Relaxed point defects in Zn2AlO2N (Pca21)

Each is one defect in a periodic cell, named by the atoms that it adds and removes. Nearby atoms may have rearranged, and its site needn't be the most stable one. Unless it was free, the lattice is the bulk crystal's, which may come from another functional.

N in place of one Zn atom (Al16N17O32Zn31, charge -3), loosely relaxed in r2SCAN+rVV10:
96
Lattice="-10.9684 0 0 -5.4842 9.5769 0 -5.4842 0 -10.2203" pbc="T T T"
Zn -10.667 3.954 -10.218
Zn -16.044 7.472 -10.13
Zn -14.244 5.409 -10.029
N -16.209 5.614 -9.886
N -4.91 0.631 -8.36
N -10.413 0.718 -8.371
N -18.622 8.888 -8.353
N -13.126 8.896 -8.357
O -13.303 2.234 -8.185
O -7.84 2.253 -8.193
O -10.588 3.97 -8.211
O -13.373 5.58 -8.19
O -7.871 5.585 -8.244
O -10.56 7.294 -8.18
Zn -16.817 5.557 -7.961
O -15.969 7.459 -8.008
Al -14.165 0.721 -7.67
Al -8.68 0.727 -7.693
Zn -5.895 2.192 -7.708
Zn -11.371 2.269 -7.675
Zn -8.692 3.944 -7.663
Zn -11.487 5.618 -7.725
Zn -8.599 7.295 -7.683
Al -11.406 8.813 -7.669
Zn -14.129 3.909 -7.56
Zn -14.067 7.325 -7.637
Al -16.902 8.896 -7.625
O -16.02 3.849 -7.494
N -14.247 0.685 -5.8
N -8.768 0.657 -5.82
O -16.881 5.702 -5.757
N -11.49 8.853 -5.795
N -17.009 8.952 -5.769
O -8.613 3.962 -5.687
O -11.359 5.608 -5.71
O -5.917 2.163 -5.566
O -11.326 2.271 -5.642
O -14.005 3.951 -5.551
O -14.062 7.303 -5.594
O -8.611 7.324 -5.642
Zn -16.022 3.982 -5.348
Zn -16.049 7.326 -5.176
Al -5.009 0.707 -5.102
Al -10.487 0.754 -5.098
Zn -13.268 2.232 -5.064
Zn -7.824 2.247 -5.127
Zn -10.488 3.976 -5.113
Zn -7.715 5.613 -5.122
Zn -10.536 7.279 -5.106
Al -18.73 8.841 -5.105
Al -13.227 8.833 -5.115
Zn -13.214 5.616 -5.036
O -5.13 3.975 -3.261
N -10.419 0.698 -3.241
N -4.915 0.65 -3.238
O -10.525 3.955 -3.171
O -7.853 5.614 -3.17
N -13.156 8.874 -3.249
N -7.679 8.878 -3.244
O -7.846 2.227 -3.113
O -13.313 5.587 -3.071
O -16.069 7.308 -3.115
O -13.308 2.255 -3.047
O -10.595 7.267 -3.048
Al -8.684 0.721 -2.565
Zn -5.891 2.277 -2.626
Zn -14.268 3.945 -2.556
Zn -14.143 7.297 -2.566
Al -16.903 8.83 -2.574
Al -11.424 8.823 -2.559
Al -3.185 0.724 -2.54
Zn -8.688 3.954 -2.497
Zn -11.415 5.555 -2.489
Zn -6.002 5.576 -2.488
Zn -8.607 7.29 -2.503
Zn -11.329 2.303 -2.442
N -8.747 0.641 -0.7
N -3.239 0.669 -0.681
O -8.076 3.934 -0.715
O -11.634 5 -0.67
N -11.495 8.934 -0.701
N -5.979 8.869 -0.709
O -5.834 2.212 -0.578
O -3.285 3.867 -0.583
O -5.714 5.644 -0.603
O -11.349 2.167 -0.505
O -14.025 7.296 -0.525
O -8.564 7.348 -0.522
Zn -2.251 2.291 -0.054
Al -10.482 0.725 -0.015
Al -4.967 0.757 -0.024
Zn -7.814 2.221 -0.027
Zn -13.382 5.502 0.001
Zn -5.053 7.301 -0.024
Al -13.214 8.826 -0.004
Al -7.702 8.822 -0.015

N in place of one Zn atom (Al16N17O32Zn31, charge +2, atomic moments summing to 0.8 μB), loosely relaxed in r2SCAN+rVV10:
96
Lattice="-10.9684 0 0 -5.4842 9.5769 0 -5.4842 0 -10.2203" pbc="T T T"
Al -10.401 0.752 -10.171
Zn -7.794 2.242 -10.207
Zn -13.257 2.253 -10.199
Zn -10.514 3.909 -10.164
Zn -13.267 5.653 -10.155
Zn -10.646 7.287 -10.214
Al -18.88 8.808 -10.182
Zn -15.823 3.753 -10.061
Zn -18.949 5.633 -10.109
N -4.937 0.69 -8.375
N -18.65 8.894 -8.374
N -13.163 8.887 -8.373
N -10.429 0.682 -8.345
O -13.33 2.282 -8.182
O -7.843 2.266 -8.185
O -16.067 3.988 -8.196
O -10.561 3.965 -8.199
O -13.318 5.595 -8.184
O -7.821 5.594 -8.201
O -10.581 7.298 -8.177
O -16.098 7.323 -8.088
Al -8.681 0.725 -7.67
Al -14.18 0.75 -7.673
Zn -14.166 7.321 -7.732
Zn -8.636 7.314 -7.655
Al -16.923 8.844 -7.651
Al -11.438 8.839 -7.683
Zn -5.908 2.247 -7.649
Zn -11.381 2.265 -7.643
Zn -8.692 3.947 -7.585
Zn -14.169 3.969 -7.56
Zn -16.908 5.647 -7.613
Zn -11.444 5.6 -7.604
N -14.249 0.684 -5.813
N -8.766 0.685 -5.806
N -16.999 8.91 -5.796
N -11.505 8.892 -5.8
O -11.344 2.277 -5.613
O -5.862 2.27 -5.625
O -14.114 3.964 -5.603
O -8.624 3.971 -5.621
O -16.849 5.59 -5.643
O -11.371 5.583 -5.608
O -14.096 7.304 -5.639
O -8.583 7.303 -5.65
Zn -10.518 7.304 -5.216
Al -13.255 8.83 -5.153
Al -10.496 0.74 -5.117
Al -5.007 0.746 -5.139
Zn -13.291 2.248 -5.114
Zn -7.809 2.253 -5.122
Zn -13.272 5.624 -5.077
Zn -7.744 5.613 -5.054
Zn -16.048 7.316 -5.15
Al -18.724 8.843 -5.123
Zn -10.486 3.945 -5.034
Zn -5.028 3.962 -5.038
N -13.176 8.877 -3.251
N -7.684 8.897 -3.265
N -10.422 0.687 -3.248
N -4.943 0.681 -3.242
O -13.33 2.267 -3.07
O -7.841 2.263 -3.076
O -5.091 3.963 -3.061
O -13.316 5.603 -3.057
O -7.824 5.594 -3.093
O -16.087 7.3 -3.092
O -10.551 7.301 -3.129
O -10.573 3.986 -3.009
Al -11.423 8.8 -2.783
Zn -11.432 5.647 -2.726
Al -8.694 0.742 -2.585
Al -3.196 0.73 -2.575
Zn -11.394 2.246 -2.574
Zn -5.908 2.258 -2.576
Zn -14.172 7.31 -2.607
Zn -8.598 7.313 -2.562
Al -16.923 8.835 -2.584
Zn -14.185 3.944 -2.513
Zn -8.662 3.958 -2.516
Zn -5.957 5.614 -2.497
N -8.729 0.688 -0.707
N -3.262 0.672 -0.707
N -6.009 8.892 -0.711
O -8.522 7.309 -0.594
N -11.412 8.639 -0.637
O -5.853 2.168 -0.527
O -11.339 2.266 -0.527
O -8.595 3.974 -0.536
O -3.111 3.962 -0.53
O -5.883 5.551 -0.52
O -11.333 6.381 -0.514
O -14.139 7.305 -0.547
N -10.883 7.534 -0.225
Al -10.496 0.717 -0.021
Al -7.745 8.821 -0.021

N in place of one Zn atom (Al16N17O32Zn31, charge -2, atomic moments summing to 0.7 μB), loosely relaxed in r2SCAN+rVV10:
96
Lattice="-10.9684 0 0 -5.4842 9.5769 0 -5.4842 0 -10.2203" pbc="T T T"
Al -10.358 0.782 -10.178
Zn -10.496 3.955 -10.161
Zn -13.367 5.604 -10.171
Zn -18.674 5.673 -10.165
Al -18.922 8.642 -10.177
Zn -15.922 3.905 -10.106
N -4.921 0.671 -8.376
N -18.661 8.872 -8.356
N -13.158 8.91 -8.378
N -10.414 0.713 -8.326
O -13.313 2.257 -8.176
O -7.826 2.28 -8.168
O -10.567 3.967 -8.178
O -13.325 5.583 -8.184
O -7.839 5.59 -8.166
O -10.61 7.294 -8.171
O -16.031 3.933 -8.124
O -16.068 7.309 -7.982
Zn -14.164 7.327 -7.773
Al -14.164 0.727 -7.68
Al -8.675 0.742 -7.674
Zn -5.888 2.231 -7.666
Zn -16.894 5.626 -7.683
Zn -8.648 7.291 -7.663
Al -16.904 8.824 -7.691
Al -11.438 8.839 -7.697
Zn -11.375 2.265 -7.628
Zn -14.16 3.948 -7.572
Zn -8.691 3.957 -7.593
Zn -11.461 5.601 -7.623
N -14.241 0.698 -5.821
N -8.758 0.704 -5.812
N -16.999 8.932 -5.802
N -11.498 8.903 -5.838
O -11.367 5.591 -5.665
O -14.068 7.309 -5.652
O -11.337 2.295 -5.598
O -5.864 2.274 -5.634
O -14.084 3.98 -5.603
O -8.625 3.974 -5.616
O -16.847 5.584 -5.639
O -8.585 7.315 -5.646
Zn -16.029 7.322 -5.184
Zn -10.545 7.31 -5.178
Al -13.236 8.842 -5.158
Al -10.49 0.748 -5.116
Al -5.006 0.743 -5.143
Zn -13.289 2.256 -5.085
Zn -7.805 2.262 -5.085
Al -18.721 8.853 -5.118
Zn -10.495 3.994 -4.995
Zn -5.004 3.964 -5.043
Zn -13.226 5.644 -5.02
Zn -7.741 5.625 -5.046
N -4.923 0.685 -3.304
N -13.146 8.907 -3.313
N -7.682 8.904 -3.258
N -10.406 0.697 -3.248
O -10.525 7.257 -3.213
O -13.313 2.289 -3.068
O -5.067 3.966 -3.066
O -13.283 5.627 -3.062
O -7.823 5.596 -3.086
O -16.063 7.308 -3.098
O -7.828 2.268 -3.047
O -10.567 4.017 -3.048
Al -8.661 0.709 -2.575
Al -3.207 0.744 -2.559
Zn -5.866 2.223 -2.551
Zn -11.354 2.287 -2.554
Al -11.384 8.745 -2.626
Al -16.913 8.839 -2.581
Zn -14.145 3.993 -2.464
Zn -8.693 3.967 -2.474
Zn -5.95 5.624 -2.497
Zn -14.082 7.346 -2.513
Zn -8.658 7.335 -2.494
Zn -11.4 5.731 -2.321
N -12.002 8.045 -0.878
N -10.949 8.912 -0.844
N -8.732 0.605 -0.697
N -3.175 0.784 -0.69
N -6.013 8.906 -0.714
O -8.425 7.306 -0.566
O -11.285 2.234 -0.523
O -5.823 2.239 -0.504
O -8.577 3.874 -0.506
O -3.151 3.993 -0.497
O -11.407 5.373 -0.466
O -5.973 5.511 -0.528
O -14.369 7.177 -0.474
Al -10.476 0.708 -0.028
Zn -7.758 2.165 -0.001
Zn -2.241 2.335 -0.003
Zn -5.28 7.248 -0.004
Al -7.759 8.851 -0.04

N in place of one Al atom (Al15N17O32Zn32, charge +2), loosely relaxed in r2SCAN+rVV10:
96
Lattice="-10.9684 0 0 -5.4842 9.5769 0 -5.4842 0 -10.2203" pbc="T T T"
Zn -13.398 2.268 -10.215
Zn -10.592 3.944 -10.169
Zn -16.02 4.004 -10.208
Zn -18.682 5.542 -10.168
Zn -13.299 5.628 -10.165
Zn -10.454 7.113 -10.174
Al -18.681 8.702 -10.177
Al -13.239 8.947 -10.171
N -15.739 0.231 -10.099
N -15.82 0.47 -8.762
N -10.438 0.677 -8.357
N -18.632 8.825 -8.35
N -13.178 8.902 -8.34
O -13.361 2.244 -8.223
O -7.863 2.252 -8.2
O -16.025 3.954 -8.21
O -10.582 3.962 -8.199
O -13.317 5.609 -8.197
O -7.809 5.572 -8.192
O -16.051 7.303 -8.189
O -10.571 7.268 -8.201
Zn -5.957 2.307 -7.834
Al -14.095 0.694 -7.721
Al -8.714 0.747 -7.654
Zn -11.389 2.254 -7.672
Al -11.477 8.734 -7.702
Zn -8.708 3.949 -7.603
Zn -14.169 3.964 -7.606
Zn -16.897 5.602 -7.609
Zn -11.46 5.571 -7.582
Zn -14.131 7.304 -7.638
Zn -8.608 7.256 -7.61
Al -16.893 8.819 -7.648
N -14.276 0.663 -5.876
N -11.508 8.899 -5.856
N -8.774 0.698 -5.788
O -5.86 2.24 -5.771
N -16.991 8.892 -5.782
O -11.375 2.281 -5.656
O -14.114 3.968 -5.651
O -8.615 3.958 -5.628
O -16.845 5.611 -5.632
O -11.364 5.614 -5.633
O -14.093 7.31 -5.603
O -8.607 7.311 -5.596
Al -5.024 0.743 -5.156
Al -10.519 0.771 -5.131
Zn -13.316 2.253 -5.126
Zn -7.793 2.26 -5.112
Zn -5.031 3.934 -5.103
Zn -10.505 3.956 -5.052
Zn -7.757 5.604 -5.05
Zn -16.041 7.316 -5.083
Zn -10.559 7.322 -5.105
Al -18.723 8.843 -5.101
Al -13.252 8.851 -5.122
Zn -13.243 5.599 -5.05
N -4.957 0.699 -3.287
N -10.467 0.76 -3.258
N -13.201 8.908 -3.228
N -7.657 8.921 -3.195
O -13.366 2.278 -3.115
O -10.575 4.005 -3.103
O -5.126 3.966 -3.126
O -13.315 5.591 -3.082
O -7.852 5.619 -3.079
O -10.594 7.341 -3.072
O -7.884 2.233 -2.966
O -16.079 7.349 -2.983
Al -8.778 0.719 -2.594
Al -3.229 0.768 -2.572
Zn -5.915 2.261 -2.562
Zn -14.106 7.286 -2.579
Zn -8.645 7.334 -2.568
Al -16.872 8.914 -2.589
Al -11.45 8.864 -2.578
Zn -11.416 2.317 -2.471
Zn -14.208 3.955 -2.52
Zn -8.721 3.977 -2.509
Zn -11.434 5.629 -2.498
Zn -5.973 5.609 -2.545
N -3.295 0.714 -0.698
N -11.542 8.934 -0.707
O -11.512 2.499 -0.558
O -5.95 5.612 -0.561
N -9.076 0.53 -0.53
O -5.973 2.247 -0.512
O -8.642 3.97 -0.533
O -3.264 4.026 -0.547
O -11.34 5.708 -0.526
O -14.086 7.266 -0.524
O -8.498 7.398 -0.518
N -5.734 9.098 -0.522
Zn -2.364 2.33 -0.053
Al -5.039 0.763 -0.001
Zn -10.493 7.38 -0.009

N in place of one Al atom (Al15N17O32Zn32, charge -2), loosely relaxed in r2SCAN+rVV10:
96
Lattice="-10.9684 0 0 -5.4842 9.5769 0 -5.4842 0 -10.2203" pbc="T T T"
Zn -15.957 3.977 -10.184
Zn -18.644 5.537 -10.18
Zn -13.236 5.672 -10.164
Zn -15.938 7.391 -10.188
Zn -10.444 7.377 -10.185
Al -13.196 8.927 -10.156
Zn -10.575 3.984 -10.127
N -5.846 0.67 -9.92
N -5.126 0.547 -8.538
N -10.455 0.667 -8.374
N -18.662 8.84 -8.399
N -13.258 8.81 -8.295
O -13.406 2.238 -8.225
O -7.868 2.223 -8.158
O -16.087 3.913 -8.207
O -13.367 5.571 -8.189
O -7.826 5.576 -8.177
O -10.639 3.943 -8.136
O -16.106 7.28 -8.139
O -10.6 7.258 -8.146
Al -14.271 0.672 -7.877
Al -8.732 0.707 -7.669
Zn -11.458 2.212 -7.705
Zn -5.922 2.182 -7.724
Zn -8.718 3.921 -7.692
Zn -8.637 7.282 -7.675
Al -11.526 8.743 -7.662
Al -16.949 8.824 -7.683
Zn -14.213 3.919 -7.616
Zn -16.93 5.569 -7.588
Zn -11.493 5.596 -7.608
Zn -14.192 7.254 -7.605
N -14.317 0.629 -5.946
N -8.787 0.658 -5.805
N -17.008 8.884 -5.81
N -11.534 8.853 -5.809
O -11.386 2.243 -5.665
O -5.859 2.249 -5.67
O -14.124 3.955 -5.655
O -8.609 3.968 -5.704
O -16.835 5.582 -5.606
O -11.414 5.601 -5.644
O -14.128 7.261 -5.574
O -8.611 7.286 -5.613
Al -5.036 0.706 -5.153
Zn -13.355 2.199 -5.179
Zn -7.819 2.247 -5.161
Zn -10.503 3.946 -5.156
Al -10.518 0.735 -5.124
Zn -10.568 7.289 -5.089
Al -18.745 8.841 -5.14
Al -13.266 8.807 -5.119
Zn -5.012 3.925 -5
Zn -13.262 5.567 -4.974
Zn -7.763 5.587 -5.044
Zn -16.081 7.323 -5.047
N -10.394 0.727 -3.265
N -4.929 0.668 -3.287
N -13.145 8.861 -3.277
O -13.358 2.243 -3.186
O -10.444 4.04 -3.227
N -7.631 8.915 -3.249
O -7.8 2.282 -3.15
O -7.754 5.62 -3.072
O -10.553 7.287 -3.069
O -5.017 3.973 -3.039
O -13.277 5.561 -3.016
O -16.057 7.363 -2.992
Al -8.645 0.739 -2.557
Al -3.197 0.744 -2.578
Zn -11.293 2.298 -2.575
Zn -8.595 7.336 -2.551
Al -11.415 8.823 -2.57
Zn -5.874 2.248 -2.548
Zn -8.64 3.957 -2.516
Zn -5.878 5.62 -2.454
Zn -14.073 7.304 -2.523
Al -16.859 8.937 -2.477
Zn -11.374 5.541 -2.418
Zn -14.063 3.878 -2.331
O -11.804 3.168 -1.005
N -8.557 0.658 -0.78
N -3.265 0.704 -0.714
N -11.426 8.887 -0.709
N -5.949 8.944 -0.551
O -5.849 2.292 -0.524
O -8.592 4.023 -0.539
O -11.281 5.74 -0.462
O -5.871 5.681 -0.482
O -14.02 7.266 -0.508
O -8.527 7.37 -0.52
O -3.252 3.991 -0.389
Zn -7.895 2.244 -0.065
Al -13.185 8.839 -0.064
Al -4.997 0.765 -0.034
Zn -2.082 2.136 -0.013

N in place of one Al atom (Al15N17O32Zn32, charge +1, atomic moments summing to 0.7 μB), loosely relaxed in r2SCAN+rVV10:
96
Lattice="-10.9684 0 0 -5.4842 9.5769 0 -5.4842 0 -10.2203" pbc="T T T"
Zn -10.599 3.944 -10.16
Zn -16.014 4.012 -10.195
Zn -18.691 5.546 -10.166
Zn -13.293 5.634 -10.16
Zn -10.508 7.198 -10.213
Al -18.714 8.717 -10.184
Al -13.204 8.957 -10.185
N -15.773 0.316 -10.112
N -15.836 0.507 -8.705
N -10.432 0.671 -8.357
N -18.624 8.816 -8.347
N -13.168 8.901 -8.344
O -13.357 2.234 -8.216
O -7.846 2.253 -8.197
O -16.033 3.952 -8.201
O -10.579 3.953 -8.188
O -13.32 5.602 -8.189
O -7.807 5.567 -8.187
O -16.046 7.297 -8.186
O -10.57 7.253 -8.194
Zn -5.891 2.22 -7.914
Al -14.12 0.677 -7.734
Al -8.701 0.747 -7.663
Zn -11.394 2.244 -7.676
Al -11.45 8.749 -7.717
Al -16.893 8.814 -7.651
Zn -8.695 3.938 -7.604
Zn -14.174 3.95 -7.609
Zn -16.896 5.597 -7.607
Zn -11.454 5.575 -7.591
Zn -14.122 7.311 -7.646
Zn -8.619 7.256 -7.623
N -14.272 0.658 -5.875
N -11.509 8.897 -5.857
N -8.774 0.695 -5.794
O -5.858 2.238 -5.776
N -16.988 8.892 -5.783
O -11.372 2.276 -5.654
O -14.114 3.966 -5.648
O -8.613 3.958 -5.625
O -16.841 5.611 -5.627
O -11.366 5.61 -5.633
O -14.093 7.31 -5.605
O -8.604 7.308 -5.594
Al -5.024 0.743 -5.161
Al -10.513 0.766 -5.122
Zn -13.317 2.247 -5.132
Zn -7.785 2.255 -5.119
Zn -5.037 3.924 -5.107
Zn -10.503 3.954 -5.056
Zn -13.245 5.6 -5.05
Zn -16.04 7.319 -5.073
Zn -10.559 7.324 -5.112
Al -18.72 8.842 -5.1
Al -13.251 8.852 -5.121
Zn -7.754 5.604 -5.05
N -4.958 0.698 -3.288
N -10.46 0.756 -3.253
N -13.204 8.912 -3.228
N -7.655 8.923 -3.197
O -13.369 2.28 -3.119
O -10.569 4.009 -3.107
O -5.125 3.968 -3.125
O -13.316 5.596 -3.082
O -7.846 5.62 -3.076
O -10.593 7.342 -3.074
O -7.881 2.236 -2.985
O -16.085 7.353 -2.993
Al -8.777 0.724 -2.554
Al -3.229 0.767 -2.571
Zn -5.916 2.262 -2.558
Zn -14.113 7.294 -2.562
Zn -8.642 7.338 -2.566
Al -11.454 8.864 -2.575
Zn -11.41 2.312 -2.478
Zn -14.206 3.957 -2.512
Zn -8.715 3.974 -2.504
Zn -11.434 5.629 -2.495
Zn -5.967 5.614 -2.526
Al -16.874 8.922 -2.547
N -3.303 0.714 -0.7
N -11.551 8.928 -0.705
O -11.54 2.547 -0.58
N -9.026 0.526 -0.54
O -5.979 2.245 -0.51
O -8.637 3.975 -0.527
O -3.27 4.023 -0.544
O -5.943 5.607 -0.547
O -11.34 5.713 -0.525
O -14.088 7.248 -0.518
O -8.496 7.403 -0.519
N -5.766 9.05 -0.529
Al -5.045 0.757 -0.002
Zn -7.946 2.236 -0.003
Zn -2.375 2.326 -0.044
Zn -10.494 7.388 -0.008

N in place of one Al atom (Al15N17O32Zn32, charge -1, atomic moments summing to 0.7 μB), loosely relaxed in r2SCAN+rVV10:
96
Lattice="-10.9684 0 0 -5.4842 9.5769 0 -5.4842 0 -10.2203" pbc="T T T"
Zn -15.96 3.969 -10.18
Zn -18.653 5.559 -10.187
Zn -13.246 5.648 -10.159
Zn -10.449 7.338 -10.174
Zn -15.968 7.375 -10.193
Al -13.273 8.882 -10.175
Zn -10.607 3.992 -10.135
N -16.48 0.633 -9.96
N -5.08 0.494 -8.566
N -10.451 0.663 -8.367
N -18.65 8.827 -8.39
N -13.238 8.836 -8.323
O -13.399 2.229 -8.216
O -7.854 2.222 -8.198
O -16.071 3.906 -8.199
O -10.62 3.928 -8.152
O -13.351 5.578 -8.186
O -7.816 5.564 -8.186
O -10.589 7.224 -8.142
O -16.086 7.28 -8.148
Al -14.228 0.659 -7.833
Zn -5.908 2.173 -7.758
Al -8.728 0.717 -7.671
Zn -11.449 2.21 -7.689
Zn -8.709 3.922 -7.67
Zn -8.624 7.27 -7.661
Al -11.513 8.702 -7.671
Al -16.938 8.815 -7.671
Zn -14.2 3.924 -7.614
Zn -16.915 5.568 -7.601
Zn -11.48 5.564 -7.591
Zn -14.175 7.268 -7.614
N -14.302 0.631 -5.922
N -8.785 0.669 -5.809
N -16.997 8.884 -5.796
N -11.525 8.858 -5.827
O -11.378 2.249 -5.656
O -5.854 2.236 -5.704
O -14.117 3.96 -5.653
O -8.608 3.963 -5.693
O -16.831 5.593 -5.614
O -11.397 5.594 -5.635
O -14.119 7.276 -5.587
O -8.605 7.291 -5.603
Al -5.031 0.707 -5.152
Zn -13.343 2.211 -5.174
Zn -7.808 2.247 -5.15
Al -10.513 0.741 -5.11
Zn -10.495 3.941 -5.119
Zn -7.755 5.588 -5.05
Zn -10.564 7.29 -5.094
Al -18.731 8.838 -5.121
Al -13.259 8.821 -5.125
Zn -5.018 3.921 -5.041
Zn -13.253 5.578 -4.992
Zn -16.065 7.325 -5.037
N -4.931 0.672 -3.285
N -13.148 8.876 -3.281
N -10.403 0.732 -3.245
O -13.371 2.254 -3.174
O -10.47 4.029 -3.191
N -7.63 8.917 -3.218
O -7.806 2.283 -3.139
O -5.053 3.977 -3.075
O -7.773 5.617 -3.079
O -10.56 7.295 -3.076
O -13.287 5.579 -3.033
O -16.066 7.379 -2.96
Al -8.651 0.747 -2.552
Al -3.203 0.752 -2.573
Zn -11.328 2.3 -2.559
Zn -5.884 2.251 -2.556
Zn -8.613 7.326 -2.575
Al -11.422 8.827 -2.573
Zn -8.651 3.958 -2.514
Zn -5.899 5.624 -2.476
Zn -14.078 7.317 -2.532
Al -16.863 8.949 -2.454
Zn -14.116 3.909 -2.406
Zn -11.389 5.558 -2.437
O -11.798 3.068 -0.918
N -8.598 0.652 -0.763
N -3.271 0.711 -0.696
N -11.439 8.886 -0.711
O -5.858 2.289 -0.528
O -8.599 4.011 -0.535
O -3.293 4.042 -0.455
O -11.291 5.72 -0.48
O -5.892 5.685 -0.502
O -14.036 7.275 -0.512
O -8.533 7.349 -0.537
N -5.94 9 -0.44
Zn -7.888 2.238 -0.064
Al -13.195 8.837 -0.055
Al -5.02 0.761 -0.022
Zn -2.298 2.293 -0.043

Zn in place of one O atom (Al16N16O31Zn33, charge +2), relaxed in r2SCAN+rVV10:
96
Lattice="-10.9684 0 0 -5.4842 9.5769 0 -5.4842 0 -10.2203" pbc="T T T"
Zn -13.281 2.231 -10.217
Zn -7.839 2.238 -10.216
Zn -13.224 5.615 -10.155
Zn -10.552 7.296 -10.209
Zn -10.505 3.937 -10.106
Zn -18.757 5.608 -10.147
Zn -16.178 4.492 -8.903
N -10.423 0.714 -8.365
N -4.948 0.702 -8.38
N -18.653 8.897 -8.371
N -13.176 8.89 -8.37
O -13.335 2.285 -8.177
O -7.814 2.292 -8.169
O -13.35 5.572 -8.176
O -7.84 5.61 -8.155
O -16.081 7.322 -8.184
O -10.615 7.297 -8.167
O -10.573 3.99 -8.131
Al -14.182 0.739 -7.687
Al -8.686 0.74 -7.686
Zn -5.879 2.265 -7.675
Zn -14.116 7.323 -7.657
Zn -8.698 7.365 -7.679
Al -11.449 8.845 -7.683
Al -16.92 8.886 -7.687
Zn -11.382 2.27 -7.647
Zn -14.186 3.928 -7.554
Zn -8.705 3.952 -7.553
Zn -11.465 5.619 -7.554
Zn -17.149 5.986 -7.283
N -14.246 0.68 -5.824
N -8.755 0.675 -5.823
N -16.985 8.872 -5.821
N -11.503 8.895 -5.817
O -5.842 2.281 -5.666
O -11.351 2.267 -5.588
O -14.132 3.977 -5.616
O -8.614 3.974 -5.569
O -11.372 5.59 -5.561
O -14.086 7.296 -5.627
O -8.607 7.309 -5.643
O -16.856 5.62 -5.47
Al -10.483 0.716 -5.143
Al -5.005 0.732 -5.134
Zn -13.319 2.25 -5.128
Zn -7.786 2.227 -5.143
Zn -10.551 7.335 -5.122
Al -18.719 8.842 -5.13
Al -13.231 8.832 -5.129
Zn -10.499 3.942 -5.033
Zn -5.026 3.939 -4.988
Zn -13.27 5.617 -5.021
Zn -7.811 5.647 -4.988
Zn -15.994 7.365 -5.038
N -10.404 0.633 -3.278
N -4.941 0.669 -3.268
N -13.157 8.857 -3.26
N -7.667 8.895 -3.262
O -7.804 2.208 -3.108
O -13.376 2.274 -3.091
O -10.564 7.302 -3.054
O -10.535 3.954 -2.966
O -5.105 3.958 -3.033
O -13.313 5.574 -3.031
O -7.799 5.653 -3.039
O -16.046 7.292 -3.038
Zn -11.478 2.121 -2.719
Al -8.68 0.699 -2.581
Al -3.219 0.717 -2.574
Zn -8.461 3.931 -2.638
Zn -11.452 5.67 -2.584
Al -16.913 8.81 -2.556
Al -11.434 8.838 -2.572
Zn -5.866 2.222 -2.529
Zn -14.114 7.314 -2.53
Zn -8.623 7.352 -2.528
Zn -14.207 3.943 -2.446
Zn -5.916 5.622 -2.448
Zn -10.412 3.752 -0.948
N -8.766 0.681 -0.712
N -3.283 0.667 -0.706
N -11.503 8.875 -0.698
N -6.018 8.856 -0.692
O -11.403 2.186 -0.6
O -8.548 3.961 -0.598
O -5.86 2.262 -0.505
O -3.137 3.965 -0.481
O -5.866 5.577 -0.482
O -14.073 7.289 -0.496
O -8.613 7.288 -0.5
O -11.29 5.464 -0.358
Al -10.499 0.704 -0.031
Al -5.009 0.732 -0.015
Zn -10.539 7.331 -0.017
Al -13.237 8.839 -0.018
Al -7.753 8.829 -0.014

Zn in place of one O atom (Al16N16O31Zn33, charge +4), relaxed in r2SCAN+rVV10:
96
Lattice="-10.9684 0 0 -5.4842 9.5769 0 -5.4842 0 -10.2203" pbc="T T T"
Zn -10.433 3.91 -10.103
Zn -18.737 5.606 -10.12
Zn -15.195 5.463 -9.204
N -10.436 0.665 -8.387
N -4.943 0.664 -8.381
N -18.664 8.849 -8.372
N -13.172 8.905 -8.372
O -13.51 5.572 -8.259
O -13.31 2.219 -8.213
O -7.887 2.292 -8.171
O -7.915 5.561 -8.151
O -16.039 7.245 -8.223
O -10.636 7.266 -8.19
O -10.65 3.967 -8.131
Al -14.181 0.701 -7.682
Al -8.725 0.727 -7.681
Zn -8.716 7.336 -7.661
Al -16.931 8.845 -7.702
Al -11.45 8.802 -7.685
Zn -6.066 1.992 -7.609
Zn -11.345 2.2 -7.627
Zn -14.087 7.418 -7.56
Zn -8.768 3.93 -7.499
Zn -11.399 5.627 -7.527
Zn -13.715 3.856 -7.42
Zn -17.239 5.972 -7.367
N -14.253 0.659 -5.826
N -8.77 0.676 -5.822
N -16.992 8.843 -5.841
N -11.513 8.876 -5.823
O -5.882 2.258 -5.681
O -11.372 2.25 -5.592
O -14.109 3.962 -5.59
O -16.859 5.575 -5.577
O -11.411 5.573 -5.555
O -14.092 7.291 -5.606
O -8.611 7.264 -5.623
O -8.662 3.968 -5.529
Al -10.502 0.694 -5.138
Al -5.011 0.718 -5.135
Zn -13.324 2.193 -5.064
Zn -7.835 2.231 -5.081
Zn -16.02 7.332 -5.061
Zn -10.55 7.33 -5.118
Al -18.726 8.814 -5.136
Al -13.242 8.843 -5.118
Zn -10.539 3.915 -4.984
Zn -5.033 3.906 -5.047
Zn -13.301 5.627 -4.964
Zn -7.794 5.604 -4.939
N -10.424 0.631 -3.277
N -4.953 0.687 -3.28
N -13.186 8.879 -3.265
N -7.684 8.884 -3.267
O -7.843 2.247 -3.053
O -13.373 2.256 -3.068
O -5.073 3.935 -3.101
O -16.046 7.294 -3.072
O -13.325 5.582 -2.996
O -7.788 5.611 -2.967
O -10.579 7.323 -3.033
O -10.577 3.952 -2.881
Zn -11.479 2.107 -2.669
Zn -11.453 5.673 -2.688
Al -8.708 0.712 -2.569
Al -3.236 0.707 -2.574
Zn -5.885 2.241 -2.551
Zn -8.628 7.34 -2.567
Al -16.927 8.8 -2.57
Al -11.467 8.878 -2.603
Zn -8.58 3.932 -2.537
Zn -5.843 5.597 -2.545
Zn -14.12 7.332 -2.527
Zn -14.202 3.926 -2.445
Zn -10.625 3.79 -0.763
N -3.313 0.638 -0.707
N -8.796 0.697 -0.701
N -6.037 8.827 -0.701
N -11.567 8.971 -0.74
O -11.447 2.145 -0.56
O -5.707 5.563 -0.557
O -5.885 2.305 -0.514
O -3.084 3.96 -0.487
O -8.633 7.241 -0.477
O -14.045 7.285 -0.503
O -8.696 4.05 -0.42
O -11.232 5.546 -0.191
Zn -7.526 5.637 -0.192
Zn -10.589 7.482 -0.179
Al -10.523 0.682 -0.033
Al -5.039 0.77 -0.031
Zn -2.39 2.209 -0.003
Zn -7.827 2.257 -0.025
Zn -5.015 7.316 -0.018
Al -7.767 8.818 -0.016
Al -13.271 8.854 -0.02
